Relaxed structures from a DFT study of the aqueous equilibrium [Sn(H2O)5]²⁺ + C2H4O7P2⁴⁻ ⇌ [Sn(C2H4O7P2)(H2O)2]²⁻ + 3 H2O; ligand, in any protonation state: 1-hydroxyethane-1,1-diphosphonate

They can include metastable forms and fragments. Learned potentials proposed many of the starting structures.

A dissolved species (2 C, 8 H, 9 O, 2 P and 1 Sn atoms, charge -2, singlet), relaxed in B3LYP-D4 in a continuum of water:
22
pbc="F F F"
Sn 1.543 -2.053 0.979
O 0.808 -0.171 1.669
P 0.563 1.191 0.936
O 1.887 1.693 0.341
O -0.144 2.151 1.857
C -0.484 0.867 -0.603
C -1.71 1.784 -0.632
O 0.343 1.166 -1.754
P -1.02 -0.897 -0.797
O 0.299 -1.755 -0.731
O -1.657 -1.043 -2.16
O -1.932 -1.239 0.382
H -1.402 2.839 -0.565
H -2.262 1.644 -1.575
H -2.39 1.57 0.203
O -0.599 -2.671 2.062
O 3.163 -0.53 -0.274
H -1.231 -2.152 1.459
H 3.077 -0.676 -1.229
H 1.184 1.51 -1.391
H -0.809 -3.609 1.929
H 2.771 0.381 -0.107

A dissolved species (2 C, 6 H, 8 O, 2 P and 1 Sn atoms, charge -2, singlet), relaxed in B3LYP-D4 in a continuum of water:
19
pbc="F F F"
Sn 2.698 -0.74 -0.32
O 1.706 1.169 -0.027
P 0.593 1.209 -1.147
O 0.245 2.614 -1.562
O 1.095 0.262 -2.242
C -0.902 0.429 -0.351
C -1.952 0.124 -1.416
O -1.482 1.379 0.572
P -0.453 -1.084 0.657
O 0.8 -1.725 -0.039
O -0.041 -0.523 2.025
O -1.609 -2.051 0.682
H -1.587 -0.64 -2.117
H -2.195 1.031 -1.991
H -2.874 -0.248 -0.946
O 2.555 -0.569 2.082
H -1.001 1.283 1.414
H 1.544 -0.544 2.197
H 2.858 -1.376 2.529

A dissolved species (2 C, 6 H, 8 O, 2 P and 1 Sn atoms, charge -2, singlet), relaxed in B3LYP-D4 in a continuum of water:
19
pbc="F F F"
Sn -1.804 -2.191 -0.965
O -2.079 -0.179 -0.098
P -1.028 0.518 0.8
O -1.529 1.728 1.524
O -0.5 -0.566 1.841
C 0.423 0.982 -0.257
C 1.64 1.255 0.624
O 0.069 2.211 -0.93
P 0.773 -0.272 -1.613
O 0.269 -1.655 -1.067
O 2.259 -0.328 -1.874
O -0.1 0.206 -2.763
H 1.991 0.333 1.108
H 2.458 1.657 0.01
H 1.399 1.989 1.409
O -1.227 -2.85 0.983
H -1.964 -3.246 1.474
H -0.289 1.942 -1.799
H -0.762 -1.534 1.592

A dissolved species (2 C, 4 H, 7 O, 2 P and 1 Sn atoms, charge -2, singlet), relaxed in B3LYP-D4 in a continuum of water:
16
pbc="F F F"
Sn -1.341 2.515 0.809
O 0.072 1.427 2.044
P 0.938 0.325 1.32
O 0.681 -1.048 1.95
O 2.391 0.727 1.238
C 0.166 0.335 -0.392
C 1.075 -0.314 -1.429
O -0.103 1.699 -0.724
P -1.5 -0.48 -0.327
O -2.34 0.544 0.482
O -2.068 -0.839 -1.664
O -1.32 -1.808 0.543
H 0.607 -0.282 -2.424
H 1.278 -1.366 -1.175
H 2.035 0.221 -1.475
H -0.571 -1.655 1.224

A dissolved species with 12 outer waters (2 C, 28 H, 19 O, 2 P and 1 Sn atoms, charge -2, singlet), relaxed in B3LYP-D4 in a continuum of water:
52
pbc="F F F"
Sn -1.253 3.105 0.281
O -0.13 1.804 1.623
P 0.399 0.44 1.048
O -0.246 -0.736 1.783
O 1.912 0.393 1.014
C -0.276 0.498 -0.699
C 0.477 -0.431 -1.641
O -0.18 1.861 -1.125
P -2.093 0.143 -0.65
O -2.661 1.395 0.052
O -2.703 -0.151 -1.989
O -2.278 -1.135 0.287
H 0.068 -0.354 -2.659
H 0.394 -1.477 -1.309
H 1.541 -0.157 -1.666
H -1.566 -1.112 1.021
O 1.072 -1.271 4.17
H 0.525 -1.087 3.371
H 1.424 -0.39 4.436
O -0.545 2.591 -3.694
H -0.405 2.289 -2.757
H -0.277 3.522 -3.695
O 2.216 1.179 4.89
H 2.051 1.928 4.26
H 1.914 1.507 5.75
O -3.278 1.992 -3.657
H -3.17 1.222 -3.056
H -2.354 2.31 -3.759
O 3.011 -1.8 2.178
H 2.464 -1.778 2.994
H 2.692 -0.993 1.7
O 2.173 3.21 -1.476
H 1.361 2.657 -1.346
H 1.834 4.099 -1.662
O -1.825 -3.625 -1.089
H -1.87 -3.266 -2.006
H -1.958 -2.83 -0.536
O 1.715 3.199 3.095
H 2.424 3.158 2.413
H 0.968 2.75 2.634
O 3.423 2.626 0.955
H 3.072 3.005 0.119
H 2.933 1.766 1.005
O -2.035 -2.289 -3.52
H -2.292 -1.479 -3.011
H -2.831 -2.541 -4.011
O -3.974 -5.3 -0.744
H -4.76 -4.734 -0.714
H -3.219 -4.671 -0.867
O 1.669 -3.637 0.608
H 2.261 -4.391 0.469
H 2.185 -3.016 1.179

A dissolved species with 12 outer waters (2 C, 32 H, 21 O, 2 P and 1 Sn atoms, charge -2, singlet), relaxed in B3LYP-D4 in a continuum of water:
58
pbc="F F F"
Sn 1.729 -1.9 0.873
O 1.517 0.099 1.584
P 1.56 1.488 0.884
O 2.934 1.715 0.248
O 1.094 2.554 1.853
C 0.404 1.45 -0.605
C -0.494 2.692 -0.636
O 1.21 1.432 -1.8
P -0.625 -0.079 -0.683
O 0.359 -1.293 -0.683
O -1.364 -0.057 -2.019
O -1.546 -0.116 0.535
H 0.123 3.602 -0.61
H -1.082 2.699 -1.566
H -1.183 2.715 0.216
O -0.476 -2.021 2.117
O 3.425 -0.862 -0.573
H -0.967 -1.31 1.626
H 3.163 -0.949 -1.528
H 2.128 1.601 -1.517
H -0.92 -2.859 1.837
H 3.407 0.106 -0.368
O -3.688 1.38 -2.165
H -4.364 0.696 -2.277
H -2.839 0.876 -2.103
O -1.798 -4.105 0.943
H -1.87 -5.04 1.184
H -1.433 -4.074 0.019
O 3.618 4.15 -0.714
H 3.23 4.207 -1.599
H 3.378 3.242 -0.391
O -1.384 1.613 2.707
H -1.522 1.027 1.927
H -0.529 2.056 2.496
O -3.149 -2.17 -2.291
H -2.545 -1.391 -2.302
H -3.479 -2.16 -1.363
O -0.868 -3.64 -1.574
H -0.356 -2.839 -1.319
H -1.703 -3.257 -1.929
O 0.105 -1.321 -3.933
H -0.14 -2.251 -3.805
H -0.436 -0.835 -3.259
O 2.096 0.132 4.962
H 1.141 -0.056 4.782
H 2.163 0.155 5.927
O 2.758 -1.146 -3.195
H 1.799 -1.217 -3.435
H 3.174 -1.928 -3.586
O 1.852 5.141 1.286
H 2.48 4.954 0.556
H 1.533 4.239 1.529
O -3.621 -1.96 0.472
H -2.934 -1.253 0.506
H -3.131 -2.768 0.729
O -0.55 -0.403 4.409
H -0.514 -1.126 3.747
H -0.871 0.365 3.875
